Relaxed structures from a DFT study of interstitial Li in InAl7N8 (Cm)

They can include metastable forms and reference structures, such as a clean host or a free molecule. Learned potentials proposed many of the starting structures, and made any amorphous part.

A periodic cell (28 Al, 4 In and 32 N atoms), relaxed in r2SCAN:
64
Lattice="-5.0701 6.3149 5.4776 5.0701 6.3149 -5.4776 -5.1002 6.3149 -5.4806" pbc="T T T"
Al -0.037 11.034 -8.201
N -0.739 9.472 -7.441
Al -2.628 9.472 -7.304
Al -2.519 12.63 -7.303
N -0.598 12.63 -7.292
Al -2.628 15.787 -7.304
N -2.977 6.315 -5.471
In -0.005 9.472 -5.486
N 2.107 9.472 -5.469
In -5.09 12.63 -5.487
N -2.977 12.63 -5.471
Al -0.037 6.315 -5.438
N 1.915 6.315 -5.448
Al -5.123 9.472 -5.441
N -3.17 9.472 -5.45
Al -0.037 12.63 -5.438
Al -5.123 15.787 -5.441
N -3.17 15.787 -5.45
N -0.673 7.784 -4.465
Al -2.552 7.893 -4.521
Al 2.534 7.894 -4.52
N -5.758 8.003 -4.466
N -5.758 10.941 -4.466
Al -2.552 11.052 -4.521
N -0.673 11.161 -4.465
Al -2.552 14.208 -4.521
N -5.758 14.318 -4.466
N -5.758 17.256 -4.466
N -3.191 4.718 -2.712
Al -0.022 4.753 -2.722
N 1.894 4.755 -2.71
Al -5.107 7.91 -2.723
N -3.191 7.912 -2.712
Al -0.022 7.876 -2.722
N 1.894 7.875 -2.71
Al -5.107 11.034 -2.723
N -3.191 11.033 -2.712
Al -0.022 11.068 -2.722
Al -5.107 14.225 -2.723
N -3.191 14.227 -2.712
N -0.724 6.315 -1.961
N -5.809 9.472 -1.963
N -0.724 12.63 -1.961
Al -2.505 3.157 -1.825
N -0.583 3.157 -1.813
Al -2.612 6.315 -1.825
Al -2.505 9.472 -1.825
N -0.583 9.472 -1.813
Al -7.589 12.63 -1.826
N -5.668 12.63 -1.814
Al -2.612 12.63 -1.825
N -3.155 6.315 0.029
In -5.075 9.472 -0.008
N -2.963 9.472 0.009
In -10.16 12.63 -0.01
Al -2.536 4.735 0.958
N -5.743 7.784 1.013
Al -2.536 7.894 0.958
Al -7.622 11.052 0.956
Al -2.536 11.05 0.958
N -5.743 11.161 1.013
N -3.176 4.755 2.767
Al -5.092 7.876 2.756
N -3.176 7.875 2.767

A periodic cell (28 Al, 4 In, 1 Li and 32 N atoms, charge +1), relaxed in r2SCAN:
65
Lattice="-5.0701 6.3149 5.4776 5.0701 6.3149 -5.4776 -5.1002 6.3149 -5.4806" pbc="T T T"
Al -0.003 11.057 -8.194
N -0.755 9.458 -7.452
Al -2.513 12.615 -7.317
N -0.597 12.62 -7.3
Al -2.613 15.773 -7.325
Al -2.697 9.458 -7.2
Al -0.061 6.316 -5.455
N 1.892 6.36 -5.493
In 0.002 9.458 -5.496
N 2.112 9.458 -5.492
In -5.08 12.617 -5.495
N -2.97 12.613 -5.479
Al -0.061 12.6 -5.454
Al -5.073 15.774 -5.502
N -3.15 15.773 -5.468
Al -5.144 9.458 -5.428
N -3.195 9.458 -5.4
N -0.678 7.78 -4.476
Al -2.553 7.874 -4.503
Al 2.536 7.9 -4.528
N -5.759 7.978 -4.467
N -5.759 10.939 -4.468
Al -2.553 11.043 -4.505
N -0.678 11.136 -4.476
Al -2.53 14.194 -4.54
N -5.779 14.311 -4.475
N -5.78 17.235 -4.474
Li -6.64 15.774 -3.67
N -3.175 4.699 -2.736
Al -0.008 4.738 -2.733
N 1.923 4.72 -2.738
Al -5.101 7.899 -2.726
N -3.185 7.895 -2.697
Al -0.015 7.861 -2.738
N 1.898 7.859 -2.723
Al -5.101 11.017 -2.727
N -3.185 11.021 -2.698
Al -0.015 11.055 -2.738
Al -5.073 14.174 -2.716
N -3.176 14.218 -2.736
N -0.709 6.299 -1.97
N -5.798 9.458 -1.97
N -0.708 12.618 -1.969
Al -2.596 6.289 -1.85
Al -2.595 12.627 -1.851
Al -2.487 3.143 -1.841
N -0.561 3.145 -1.816
Al -2.493 9.459 -1.815
N -0.575 9.458 -1.832
Al -7.584 12.615 -1.839
N -5.668 12.61 -1.823
N -3.178 6.243 -0.013
In -5.064 9.459 -0.02
N -2.935 9.46 0.046
In -10.15 12.616 -0.017
N -8.042 12.62 -0.001
Al -2.534 4.703 0.95
Al -2.606 7.768 0.883
Al -7.602 11.038 0.936
Al -2.609 11.151 0.882
N -5.721 7.767 1.003
N -5.722 11.15 1.001
Al -5.079 7.865 2.747
N -3.148 7.881 2.741
N -3.172 4.743 2.754

A periodic cell (28 Al, 4 In, 1 Li and 32 N atoms, charge -1), relaxed in r2SCAN:
65
Lattice="-5.0701 6.3149 5.4776 5.0701 6.3149 -5.4776 -5.1002 6.3149 -5.4806" pbc="T T T"
Al -0.055 10.966 -8.139
N -0.933 9.405 -7.502
Al -2.819 9.528 -7.357
Al -2.53 12.638 -7.321
N -0.617 12.601 -7.279
Al -2.638 15.767 -7.335
Li -1.483 7.963 -6.346
N 1.937 6.314 -5.459
N -3.265 9.452 -5.47
In 0.163 9.647 -5.527
N -3.019 12.635 -5.511
Al -5.117 15.784 -5.458
N -3.167 15.787 -5.481
In -5.068 18.899 -5.491
Al 0.009 6.331 -5.428
Al -0.05 12.545 -5.437
Al -2.546 14.187 -4.56
N -0.751 7.833 -4.54
Al 2.638 7.862 -4.525
Al -2.653 11.036 -4.537
N -5.748 14.315 -4.512
N -5.738 17.23 -4.453
N -5.645 7.887 -4.386
Al -2.681 7.924 -4.448
N -5.71 11.03 -4.415
N -0.834 11.206 -4.403
N -3.179 4.715 -2.759
Al -0.037 4.779 -2.784
N 1.861 4.813 -2.76
Al -0.051 7.904 -2.799
N 1.881 7.875 -2.752
Al -0.073 11.057 -2.75
N -3.184 14.224 -2.755
Al -5.093 14.251 -2.784
Al -5.101 7.88 -2.66
N -3.217 11.03 -2.671
Al -5.109 11.057 -2.698
N -3.2 7.916 -2.647
N -0.504 3.164 -1.962
N -0.743 6.329 -2.019
N -5.821 9.474 -1.961
Al -2.469 3.154 -1.855
Al -7.662 12.543 -1.902
N -0.722 12.635 -1.947
Al -2.622 6.295 -1.825
Al -2.51 9.481 -1.798
N -0.596 9.469 -1.818
Al -2.604 12.638 -1.842
N -5.704 12.675 -1.804
In -0.012 6.32 -0.065
N -2.281 3.091 -0.028
Al -0.278 3.136 0.038
N -3.141 6.309 0.025
In -5.079 9.454 -0.006
N -2.97 9.476 0.026
N -8.03 12.653 -0.038
Al -2.511 4.691 0.903
Al -2.523 7.885 0.947
Al -7.611 11.063 0.918
N -5.742 7.753 0.968
Al -2.51 11.05 0.95
N -5.737 11.177 0.956
N -3.21 4.705 2.719
N -3.194 7.829 2.743
Al -5.097 7.852 2.709

A periodic cell (28 Al, 4 In, 1 Li and 32 N atoms, charge +1), relaxed in r2SCAN:
65
Lattice="-5.0701 6.3149 5.4776 5.0701 6.3149 -5.4776 -5.1002 6.3149 -5.4806" pbc="T T T"
Al -0.096 11.132 -8.146
N -0.686 9.472 -7.469
Al -2.591 9.472 -7.309
Al -2.519 12.646 -7.3
N -0.599 12.681 -7.263
Al -2.618 15.787 -7.29
N -2.965 6.329 -5.477
N 1.949 6.318 -5.453
N -3.136 9.472 -5.458
In 0.021 9.473 -5.493
N 2.13 9.472 -5.451
In -5.075 12.633 -5.486
N -2.966 12.616 -5.478
Al 0.004 6.307 -5.428
Al -5.084 9.473 -5.432
N -3.18 15.787 -5.418
N -0.651 7.779 -4.486
Al -2.529 7.898 -4.53
Al 2.559 7.896 -4.51
N -5.734 8.003 -4.467
N -5.734 10.942 -4.466
Al -2.529 11.047 -4.531
N -0.652 11.166 -4.486
Al -2.482 14.157 -4.549
N -5.71 14.34 -4.453
N -5.71 17.234 -4.453
Li -4.017 15.785 -3.65
N -3.198 4.694 -2.731
Al 0.021 4.752 -2.715
N 1.938 4.757 -2.714
Al -5.091 7.928 -2.726
N -3.178 7.902 -2.722
Al -0.007 7.865 -2.748
N 1.903 7.882 -2.706
Al -5.091 11.017 -2.726
N -3.178 11.043 -2.723
Al -0.008 11.08 -2.747
Al -5.167 14.126 -2.668
N -3.198 14.252 -2.729
N -0.704 6.309 -1.967
N -5.799 9.472 -1.951
N -0.704 12.635 -1.966
Al -2.51 9.472 -1.858
N -0.594 9.472 -1.882
Al -2.436 3.157 -1.77
N -0.539 3.158 -1.806
Al -2.591 6.308 -1.834
Al -7.59 12.613 -1.823
N -5.67 12.578 -1.785
Al -2.591 12.636 -1.833
Al -0.118 9.472 -0.077
Al -5.065 6.322 0.049
N -3.12 6.312 0.024
In -5.031 9.472 -0.011
N -2.91 9.472 -0.007
In -10.146 12.626 -0.007
Al -7.552 11.103 0.93
Al -2.511 4.733 0.968
N -5.693 7.789 1.019
Al -2.505 7.893 0.954
Al -2.505 11.052 0.952
N -5.694 11.155 1.02
N -3.167 4.748 2.772
Al -5.05 7.878 2.763
N -3.133 7.872 2.764

A periodic cell (56 Al, 8 In, 1 Li and 64 N atoms, charge +1), relaxed in r2SCAN:
129
Lattice="-10.1702 -6.3149 -0.003 10.1702 -6.3149 0.003 0.0301 -6.3149 10.9582" pbc="T T T"
N -2.968 -9.473 0.001
Al -0.019 -9.472 0.032
N 1.935 -9.472 0.026
N -8.053 -6.319 0.005
Al -5.139 -6.331 0.022
N 2.117 -6.311 0.008
Al 5.032 -6.299 0.025
N -2.948 -3.158 0.046
N 1.93 -3.158 0.024
Al 7.555 -7.785 0.895
Al -2.615 -4.846 0.892
Al 2.552 -11.052 0.956
Al -2.537 -11.029 0.956
N -0.658 -10.942 1.013
N -0.658 -8.003 1.014
Al -7.619 -7.892 0.955
Al -2.537 -7.916 0.956
Al 2.552 -7.893 0.956
N -5.749 -7.787 1.016
N 4.439 -7.777 1.012
N -5.732 -4.853 1.008
N 4.421 -4.843 1.019
Al 2.551 -4.737 0.958
N -0.686 -4.618 1.018
N -0.686 -1.697 1.019
Li -1.534 -3.157 1.821
N 7.014 -7.894 2.748
N -3.157 -4.735 2.745
Al 0.023 -14.183 2.781
N -3.177 -11.07 2.759
Al -0.001 -11.025 2.756
N 1.915 -11.033 2.763
N -8.257 -7.91 2.765
Al -5.092 -7.876 2.755
N -3.177 -7.874 2.759
Al -0.002 -7.919 2.756
N 1.915 -7.912 2.764
Al 5.078 -7.874 2.756
Al -5.092 -4.755 2.753
Al 0.023 -4.761 2.781
Al 5.078 -4.753 2.758
N 1.914 -4.72 2.768
N -0.706 -9.472 3.523
N -5.785 -6.312 3.521
N 4.385 -6.318 3.524
N -0.736 -3.157 3.514
Al -2.489 -12.624 3.654
N -0.569 -12.619 3.669
Al 2.498 -12.623 3.659
Al -7.568 -9.472 3.657
N -5.653 -9.472 3.662
Al -2.594 -9.472 3.654
Al 2.598 -9.472 3.654
N 4.53 -9.472 3.666
Al -2.489 -6.321 3.654
N -0.569 -6.325 3.669
Al 2.499 -6.322 3.659
Al 7.494 -9.473 3.762
In -5.066 -12.629 5.478
N -2.955 -12.632 5.481
Al -0.006 -12.625 5.521
N 1.943 -12.629 5.506
In -10.148 -9.472 5.476
N -8.044 -9.472 5.481
Al -5.093 -9.472 5.514
N -3.142 -9.472 5.505
In 0.023 -9.472 5.477
N 2.137 -9.472 5.484
Al 5.048 -9.472 5.534
In -5.066 -6.315 5.478
N -2.954 -6.312 5.481
Al -0.006 -6.318 5.522
N 1.943 -6.314 5.506
N 7.004 -9.472 5.554
Al -2.527 -14.196 6.447
Al 2.564 -14.208 6.435
Al -7.606 -11.05 6.432
Al 2.559 -11.051 6.437
Al -2.524 -11.05 6.433
Al -2.523 -7.893 6.433
Al 2.558 -7.893 6.437
N -0.649 -14.097 6.489
N -0.646 -11.163 6.493
Al 7.643 -11.062 6.451
N -5.729 -10.936 6.492
N 4.433 -10.942 6.498
N -5.729 -8.008 6.492
N 4.433 -8.001 6.498
N -0.646 -7.781 6.493
N -0.649 -4.846 6.49
N -3.167 -14.228 8.241
Al 0.008 -14.193 8.234
N 1.921 -14.19 8.242
Al 5.087 -14.225 8.237
N -8.25 -11.069 8.239
Al 0.006 -11.072 8.229
N 1.916 -11.067 8.244
Al 10.178 -11.066 8.238
Al -5.083 -11.034 8.234
N -3.164 -11.031 8.249
Al 5.088 -11.033 8.235
N 7.003 -11.031 8.244
N -3.165 -7.913 8.249
Al 0.006 -7.872 8.229
N 1.916 -7.877 8.244
Al 5.087 -7.911 8.235
N -0.698 -12.629 9.005
N -5.776 -9.472 9.003
N 4.393 -9.472 9.002
N -0.697 -6.315 9.005
Al -2.478 -15.787 9.13
N -0.558 -15.786 9.142
Al 2.502 -15.787 9.129
Al -7.566 -12.631 9.124
N -5.65 -12.631 9.137
Al -2.587 -12.64 9.111
Al 2.604 -12.628 9.127
N 4.521 -12.627 9.14
Al 7.584 -12.619 9.114
Al -2.477 -9.472 9.137
N -0.559 -9.472 9.135
Al 2.51 -9.472 9.122
Al 0.044 -9.473 10.941
N -3.155 -12.681 10.954
In -10.129 -12.628 10.95
In 0.041 -12.633 10.953
N 7.016 -12.579 10.958
In -5.052 -9.473 10.952
In 5.121 -9.473 10.955

A periodic cell (56 Al, 8 In and 64 N atoms), relaxed in r2SCAN:
128
Lattice="-10.1702 -6.3149 -0.003 10.1702 -6.3149 0.003 0.0301 -6.3149 10.9582" pbc="T T T"
In -5.078 -9.473 -0.002
N -2.967 -9.472 0.008
Al -0.023 -9.472 0.037
N 1.929 -9.472 0.029
In -10.163 -6.315 -0.004
N -8.052 -6.315 0.006
Al -5.108 -6.314 0.036
N -3.156 -6.315 0.027
In 0.007 -6.315 -0.001
N 2.118 -6.315 0.009
Al 5.062 -6.314 0.039
N 7.014 -6.315 0.03
In -5.078 -3.158 -0.002
N -2.967 -3.158 0.008
Al -0.023 -3.157 0.037
N 1.929 -3.157 0.028
Al -2.534 -11.05 0.956
Al 2.551 -11.052 0.957
N -0.656 -10.938 1.016
N -0.656 -8.006 1.016
Al -7.619 -7.893 0.954
Al -2.534 -7.894 0.956
Al 2.551 -7.893 0.957
Al 7.636 -7.894 0.959
N -5.741 -7.781 1.014
N 4.43 -7.781 1.017
N -5.741 -4.849 1.015
N 4.429 -4.849 1.018
Al -2.534 -4.735 0.956
Al 2.551 -4.737 0.957
N -0.656 -4.623 1.016
N -0.656 -1.691 1.016
N -3.176 -11.069 2.764
Al 5.079 -11.069 2.76
Al -0.006 -11.033 2.758
N 1.909 -11.033 2.765
N -8.261 -7.912 2.762
Al -5.091 -7.875 2.757
N -3.176 -7.876 2.764
Al -0.006 -7.912 2.759
N 1.909 -7.912 2.765
Al 5.079 -7.875 2.76
N 6.995 -7.876 2.767
Al 10.164 -7.912 2.762
N -3.176 -4.754 2.764
Al 5.079 -4.754 2.76
Al -0.006 -4.718 2.758
N 1.91 -4.718 2.765
N -0.707 -9.472 3.525
N -5.792 -6.315 3.524
N 4.378 -6.315 3.527
N -0.707 -3.158 3.526
Al -2.491 -12.63 3.655
N -0.57 -12.63 3.664
Al 2.489 -12.63 3.655
Al -7.576 -9.472 3.653
N -5.655 -9.472 3.663
Al -2.597 -9.473 3.653
Al 2.594 -9.472 3.656
N 4.515 -9.472 3.666
Al 7.574 -9.473 3.656
Al -2.491 -6.315 3.655
N -0.57 -6.315 3.664
Al 2.489 -6.315 3.655
In -5.063 -12.63 5.477
N -2.952 -12.63 5.487
Al -0.008 -12.629 5.516
N 1.944 -12.63 5.508
In -10.148 -9.473 5.475
N -8.037 -9.472 5.485
Al -5.093 -9.472 5.515
N -3.141 -9.472 5.506
In 0.022 -9.473 5.478
N 2.133 -9.472 5.488
Al 5.077 -9.472 5.518
N 7.029 -9.472 5.509
In -5.063 -6.315 5.477
N -2.952 -6.315 5.487
Al -0.008 -6.314 5.516
N 1.944 -6.315 5.508
Al -2.519 -14.208 6.435
Al 2.566 -14.209 6.436
Al -7.604 -11.05 6.433
Al -2.519 -11.052 6.435
Al 2.566 -11.05 6.436
Al 7.651 -11.052 6.438
Al -2.519 -7.893 6.435
Al 2.566 -7.894 6.436
N -0.641 -14.096 6.495
N -0.641 -11.164 6.495
N -5.726 -10.938 6.494
N 4.445 -10.938 6.497
N -5.726 -8.006 6.494
N 4.444 -8.006 6.497
N -0.641 -7.781 6.495
N -0.641 -4.849 6.495
N -3.161 -14.227 8.243
Al 0.009 -14.19 8.238
N 1.925 -14.191 8.245
Al 5.094 -14.227 8.239
N -8.246 -11.069 8.241
Al 0.009 -11.069 8.238
N 1.924 -11.069 8.244
Al 10.179 -11.069 8.241
Al -5.076 -11.033 8.236
N -3.161 -11.033 8.243
Al 5.094 -11.033 8.239
N 7.01 -11.033 8.246
N -3.161 -7.912 8.243
Al 0.009 -7.875 8.238
N 1.925 -7.876 8.245
Al 5.094 -7.912 8.239
N -0.692 -12.63 9.005
N -5.777 -9.472 9.003
N 4.393 -9.472 9.006
N -0.692 -6.315 9.005
Al -2.476 -15.787 9.134
N -0.555 -15.787 9.143
Al 2.504 -15.788 9.134
Al -7.561 -12.63 9.132
N -5.64 -12.63 9.142
Al -2.581 -12.63 9.132
Al 2.609 -12.63 9.135
N 4.53 -12.63 9.145
Al 7.589 -12.63 9.135
Al -2.476 -9.473 9.134
N -0.555 -9.472 9.143
Al 2.504 -9.473 9.134

A periodic cell (28 Al, 4 In, 1 Li and 32 N atoms, charge +1), relaxed in r2SCAN:
65
Lattice="-5.0701 6.3149 5.4776 5.0701 6.3149 -5.4776 -5.1002 6.3149 -5.4806" pbc="T T T"
Al -0.032 11.046 -8.217
N -0.739 9.49 -7.448
Al -2.62 9.467 -7.265
Al -2.507 12.647 -7.261
N -0.59 12.63 -7.287
Al -2.586 15.795 -7.292
N -2.901 6.317 -5.463
In 0.012 9.486 -5.499
N 2.122 9.48 -5.458
In -5.067 12.633 -5.467
Al -0.014 6.321 -5.411
N 1.951 6.302 -5.434
In -4.985 6.407 -5.427
Al -5.104 9.49 -5.414
N -3.149 9.471 -5.415
N -2.959 12.636 -5.435
Al -5.04 15.753 -5.392
N -3.124 15.792 -5.436
Al -2.499 7.897 -4.514
Al 2.542 7.904 -4.503
Al -2.526 11.056 -4.496
N -0.649 11.168 -4.466
Al -2.518 14.214 -4.51
N -5.742 14.321 -4.45
N -5.763 17.282 -4.513
N -0.628 7.805 -4.441
N -5.756 8.034 -4.436
N -5.731 10.953 -4.439
Al 0.046 11.08 -2.76
N -3.184 4.72 -2.713
Al -0.023 4.76 -2.679
Al -5.112 7.908 -2.702
N -3.2 7.862 -2.73
Al -0.001 7.896 -2.693
N 1.911 7.888 -2.684
Al -5.081 11.039 -2.698
N -3.15 11.031 -2.668
Al -5.104 14.244 -2.711
N -3.188 14.272 -2.717
N 1.889 4.763 -2.632
N -0.714 6.334 -1.938
Al -2.562 9.374 -1.863
N -5.771 9.479 -1.932
N -0.727 12.592 -1.898
Al -2.489 3.178 -1.808
N -0.569 3.153 -1.787
Al -2.599 6.299 -1.81
N -0.593 9.511 -1.777
Al -7.542 12.635 -1.822
N -5.62 12.643 -1.794
Al -2.665 12.71 -1.848
Li -1.442 11.044 -0.855
Al -5.084 6.319 0.042
N -3.134 6.327 0.04
In -5.055 9.469 0.024
N -2.928 9.512 0.008
Al -2.506 4.743 0.963
N -5.714 7.776 1.042
Al -2.519 7.91 0.967
Al -7.576 11.054 0.975
N -5.7 11.165 1.043
Al -2.596 11.062 1.083
N -3.134 4.76 2.776
Al -5.081 7.862 2.79
N -3.162 7.877 2.784

A periodic cell (28 Al, 4 In, 1 Li and 32 N atoms, charge +1), relaxed in HSE06:
65
Lattice="-5.0701 6.3149 5.4776 5.0701 6.3149 -5.4776 -5.1002 6.3149 -5.4806" pbc="T T T"
Al 0 11.06 -8.191
N -0.753 9.459 -7.456
Al -2.515 12.619 -7.315
N -0.599 12.623 -7.302
Al -2.611 15.773 -7.325
Al -2.697 9.458 -7.205
Al -0.061 6.315 -5.456
N 1.893 6.347 -5.485
In -0.001 9.459 -5.497
N 2.104 9.459 -5.49
In -5.082 12.615 -5.492
N -2.98 12.613 -5.478
Al -0.061 12.601 -5.456
Al -5.073 15.773 -5.506
N -3.151 15.774 -5.469
Al -5.145 9.459 -5.429
N -3.195 9.459 -5.408
N -0.676 7.782 -4.48
Al -2.553 7.875 -4.509
Al 2.536 7.897 -4.533
N -5.757 7.976 -4.47
N -5.757 10.942 -4.469
Al -2.553 11.042 -4.508
N -0.676 11.135 -4.48
Al -2.533 14.194 -4.541
N -5.776 14.312 -4.474
N -5.775 17.234 -4.474
Li -6.633 15.775 -3.671
N -3.174 4.701 -2.734
Al -0.014 4.738 -2.73
N 1.919 4.723 -2.733
Al -5.1 7.901 -2.727
N -3.183 7.894 -2.702
Al -0.015 7.86 -2.74
N 1.9 7.86 -2.727
Al -5.1 11.016 -2.726
N -3.183 11.023 -2.701
Al -0.015 11.057 -2.74
Al -5.07 14.172 -2.714
N -3.173 14.216 -2.735
N -0.707 6.301 -1.96
N -5.793 9.458 -1.961
N -0.707 12.616 -1.96
Al -2.489 3.144 -1.838
N -0.563 3.142 -1.817
Al -2.597 6.29 -1.848
Al -2.49 9.458 -1.823
N -0.572 9.459 -1.834
Al -7.585 12.614 -1.838
N -5.668 12.61 -1.824
Al -2.597 12.627 -1.846
N -3.177 6.254 -0.009
In -5.064 9.458 -0.015
N -2.941 9.458 0.038
In -10.152 12.616 -0.014
N -8.049 12.617 0
Al -2.534 4.706 0.945
Al -2.607 7.774 0.889
Al -7.601 11.037 0.938
Al -2.607 11.141 0.889
N -5.721 7.77 0.998
N -5.719 11.146 1
Al -5.083 7.862 2.745
N -3.151 7.88 2.744
N -3.169 4.742 2.751

A periodic cell (28 Al, 4 In, 1 Li and 32 N atoms, net moment 1 μB), relaxed in HSE06:
65
Lattice="-5.0701 6.3149 5.4776 5.0701 6.3149 -5.4776 -5.1002 6.3149 -5.4806" pbc="T T T"
Al -0.001 11.06 -8.19
N -0.766 9.458 -7.46
Al -2.513 12.618 -7.317
N -0.597 12.623 -7.301
Al -2.614 15.773 -7.325
Al -2.703 9.458 -7.204
Al -0.066 6.317 -5.455
N 1.89 6.353 -5.489
In 0.003 9.459 -5.499
N 2.118 9.458 -5.492
In -5.077 12.615 -5.489
N -2.967 12.613 -5.483
Al -0.066 12.6 -5.456
N -3.153 15.773 -5.47
N -3.198 9.459 -5.406
N -0.678 7.782 -4.475
Al -2.553 7.874 -4.508
Al 2.537 7.899 -4.532
N -5.758 7.978 -4.466
N -5.758 10.939 -4.465
Al -2.553 11.043 -4.508
N -0.678 11.135 -4.475
Al -2.531 14.193 -4.542
N -5.776 14.314 -4.471
N -5.776 17.232 -4.471
Li -6.635 15.774 -3.672
N -3.173 4.699 -2.736
Al -0.013 4.738 -2.731
N 1.919 4.725 -2.735
Al -5.101 7.901 -2.725
N -3.183 7.897 -2.7
Al -0.017 7.859 -2.738
N 1.898 7.859 -2.727
Al -5.101 11.016 -2.724
N -3.184 11.02 -2.7
Al -0.017 11.057 -2.738
Al -5.071 14.172 -2.713
N -3.173 14.217 -2.736
N -0.711 6.299 -1.961
N -5.8 9.458 -1.963
N -0.71 12.617 -1.961
Al -2.488 3.143 -1.839
N -0.561 3.143 -1.818
Al -2.597 6.29 -1.85
Al -2.49 9.459 -1.818
N -0.57 9.458 -1.834
Al -7.584 12.614 -1.84
N -5.668 12.609 -1.823
Al -2.597 12.627 -1.849
N -3.18 6.248 -0.012
In -5.057 9.459 -0.014
N -2.924 9.458 0.042
Al 0.024 9.458 -0.025
In -10.147 12.616 -0.012
N -8.037 12.618 -0.006
Al -0.051 3.144 0.052
Al -2.533 4.703 0.946
Al -2.606 7.77 0.885
Al -7.601 11.039 0.936
Al -2.606 11.147 0.885
N -5.722 7.769 1.003
N -5.722 11.148 1.003
Al -5.084 7.863 2.747
N -3.152 7.877 2.742
N -3.172 4.743 2.751

A periodic cell (28 Al, 4 In, 1 Li and 32 N atoms, charge -1), relaxed in HSE06:
65
Lattice="-5.0701 6.3149 5.4776 5.0701 6.3149 -5.4776 -5.1002 6.3149 -5.4806" pbc="T T T"
Al -0.056 10.967 -8.142
N -0.924 9.406 -7.483
Al -2.815 9.529 -7.357
Al -2.531 12.64 -7.32
N -0.617 12.597 -7.271
Al -2.64 15.766 -7.334
Li -1.476 7.955 -6.349
N 1.94 6.315 -5.46
N -3.264 9.448 -5.472
In 0.159 9.646 -5.522
N -3.026 12.633 -5.512
Al -5.116 15.782 -5.458
N -3.165 15.789 -5.478
In -5.065 18.897 -5.491
Al 0.013 6.336 -5.423
Al -0.048 12.547 -5.431
Al -2.547 14.185 -4.563
N -0.748 7.846 -4.549
Al 2.635 7.867 -4.527
Al -2.658 11.034 -4.537
N -5.746 14.314 -4.511
N -5.738 17.231 -4.456
N -5.645 7.877 -4.38
Al -2.682 7.925 -4.445
N -5.708 11.034 -4.413
N -0.84 11.2 -4.407
N -3.182 4.719 -2.762
Al -0.038 4.782 -2.785
N 1.862 4.814 -2.761
Al -0.051 7.906 -2.805
N 1.88 7.875 -2.753
Al -0.078 11.055 -2.754
N -3.185 14.221 -2.756
Al -5.094 14.254 -2.782
Al -5.102 7.878 -2.656
N -3.221 11.03 -2.672
Al -5.114 11.057 -2.693
N -3.199 7.917 -2.643
N -0.501 3.166 -1.969
N -0.74 6.334 -2.019
N -5.821 9.474 -1.955
Al -2.467 3.155 -1.861
Al -7.662 12.539 -1.905
N -0.718 12.632 -1.945
Al -2.621 6.294 -1.824
Al -2.511 9.484 -1.796
N -0.597 9.468 -1.818
Al -2.603 12.636 -1.843
N -5.704 12.681 -1.798
In -0.014 6.322 -0.067
N -2.267 3.085 -0.039
Al -0.292 3.132 0.039
N -3.137 6.311 0.026
In -5.078 9.46 -0.005
N -2.974 9.473 0.028
N -8.031 12.656 -0.041
Al -2.516 4.681 0.895
Al -2.511 11.049 0.949
Al -7.61 11.067 0.917
N -5.741 7.76 0.965
Al -2.523 7.885 0.951
N -5.735 11.179 0.953
N -3.212 4.702 2.717
N -3.193 7.828 2.747
Al -5.099 7.851 2.708

A periodic cell (28 Al, 4 In, 1 Li and 32 N atoms, charge +1), relaxed in DD-RSH-CAM:
65
Lattice="-5.0701 6.3149 5.4776 5.0701 6.3149 -5.4776 -5.1002 6.3149 -5.4806" pbc="T T T"
Al -0.001 11.06 -8.192
N -0.751 9.459 -7.459
Al -2.514 12.62 -7.314
N -0.599 12.623 -7.302
Al -2.61 15.773 -7.325
Al -2.695 9.458 -7.209
Al -0.061 6.314 -5.454
N 1.896 6.343 -5.482
In -0.003 9.459 -5.496
N 2.104 9.459 -5.488
In -5.085 12.615 -5.491
N -2.98 12.613 -5.478
Al -0.061 12.602 -5.454
Al -5.074 15.773 -5.505
N -3.151 15.774 -5.469
Al -5.145 9.459 -5.428
N -3.192 9.459 -5.412
N -0.676 7.779 -4.479
Al -2.551 7.874 -4.511
Al 2.538 7.897 -4.533
N -5.757 7.979 -4.469
N -5.757 10.939 -4.468
Al -2.551 11.043 -4.509
N -0.676 11.138 -4.479
Al -2.533 14.192 -4.54
N -5.776 14.314 -4.473
N -5.774 17.232 -4.473
Li -6.63 15.775 -3.671
N -3.175 4.702 -2.732
Al -0.016 4.739 -2.731
N 1.917 4.724 -2.732
Al -5.1 7.902 -2.729
N -3.182 7.894 -2.704
Al -0.016 7.859 -2.741
N 1.9 7.861 -2.728
Al -5.1 11.015 -2.727
N -3.182 11.023 -2.702
Al -0.015 11.058 -2.742
Al -5.071 14.172 -2.714
N -3.174 14.214 -2.733
N -0.707 6.302 -1.962
N -5.793 9.458 -1.964
N -0.708 12.615 -1.962
Al -2.49 3.144 -1.837
N -0.565 3.142 -1.818
Al -2.596 6.291 -1.847
Al -2.489 9.458 -1.824
N -0.572 9.459 -1.835
Al -7.584 12.613 -1.836
N -5.669 12.609 -1.824
Al -2.597 12.626 -1.845
N -3.174 6.258 -0.006
In -5.068 9.458 -0.014
N -2.941 9.458 0.037
In -10.154 12.616 -0.013
N -8.049 12.616 0
Al -2.533 4.705 0.944
Al -2.605 7.779 0.891
Al -7.601 11.039 0.939
Al -2.605 11.136 0.891
N -5.723 7.768 1
N -5.721 11.148 1.001
Al -5.085 7.861 2.744
N -3.152 7.879 2.745
N -3.169 4.741 2.751
